Relaxed surfaces of YInSe2 (R-3m)

Miller indices refer to the conventional cell with roughly a = 4.1 Å, c = 23.3 Å. A slab's termination, or an adsorbate's site, needn't be the most stable one. Unless it was free, the lattice is the bulk crystal's, which may come from another functional.

A (0001) slab (4 In, 8 Se and 4 Y atoms), relaxed in r2SCAN+rVV10:
16
Lattice="4.1068 0 0 0 7.1132 0 0 0 30.6498" pbc="T T F"
In 0 0.111 8.033
Se 2.053 5.963 9.833
Se 0 2.335 9.897
Y 2.053 1.194 11.494
Y 0 4.718 11.451
Se 2.053 3.586 13.069
Se 0 7.068 13.101
In 2.053 5.917 15.217
In 0 2.382 15.432
Se 2.053 1.23 17.549
Se 0 4.713 17.581
Y 2.053 3.581 19.199
Y 0 7.105 19.156
Se 0 2.335 20.817
Se 2.053 5.964 20.753
In 2.053 1.074 22.616

A (0001) slab (6 In, 12 Se and 6 Y atoms), relaxed in r2SCAN+rVV10 with the first 10 atoms held:
24
Lattice="4.1068 0 0 0 7.1132 0 0 0 38.3247" pbc="T T F"
In 0 2.371 15.325
In 2.053 5.928 15.325
Se 2.053 1.186 17.55
Se 0 4.742 17.55
Y 0 0 19.162
Y 2.053 3.557 19.162
Se 0 2.371 20.774
Se 2.053 5.928 20.774
In 2.053 1.186 23
In 0 4.742 23
In 0 0.117 8.039
Se 2.053 5.958 9.838
Se 0 2.341 9.903
Y 2.053 1.19 11.499
Y 0 4.722 11.458
Se 2.053 3.583 13.08
Se 0 7.074 13.104
Se 0 0.039 25.22
Se 2.053 3.53 25.245
Y 2.053 5.923 26.826
Y 0 2.391 26.867
Se 0 4.772 28.422
Se 2.053 1.155 28.486
In 0 6.997 30.286
